Relaxed point defects in CaSc4Rh5 (P4/mmm)

Each is one defect in a periodic cell, named by the atoms that it adds and removes. Nearby atoms may have rearranged, and its site needn't be the most stable one. Unless it was free, the lattice is the bulk crystal's, which may come from another functional.

One interstitial He atom (Ca2HeRh10Sc8), relaxed in r2SCAN with the lattice free:
21
Lattice="-3.2414 -3.2438 0 -3.2414 0 16.7755 0 0 -33.5509" pbc="T T T"
Rh -1.626 -1.622 -28.287
Rh -1.622 -1.622 -25.143
Rh -1.622 -1.622 -21.989
Sc -3.241 -3.24 -20.318
Ca -3.241 -3.132 -16.939
Ca -3.241 -0.112 -16.939
Rh -4.778 -1.622 -14.549
Rh -1.705 -1.622 -14.549
Sc -3.241 -3.233 -13.187
Sc -3.241 -0.011 -13.187
Sc -3.241 -3.243 -9.972
Sc -3.241 -0.001 -9.972
Sc -3.241 -3.243 -6.764
Sc -3.241 -0.001 -6.764
Rh -4.842 -1.622 -2.109
Rh -1.641 -1.622 -2.109
He -3.241 -1.622 0.794
Rh -4.857 -1.622 5.264
Rh -4.861 -1.622 8.407
Rh -4.861 -1.622 11.562
Sc -3.241 -0.004 13.233
